Relaxed crystal structures

Ba3ZnNb2O9 (P-3m1), relaxed in PBE0:
{"group": "P-3m1", "cell": {"a": 5.776, "c": 7.096}, "sites": [["Ba", "1a", 0, 0, 0], ["Ba", "2d", "1/3", "2/3", 0.3346], ["Zn", "1b", 0, 0, 0.5], ["Nb", "2d", "1/3", "2/3", 0.823], ["O", "3e", 0.5, 0, 0], ["O", "6i", 0.1731, 0.8269, 0.6769]]}
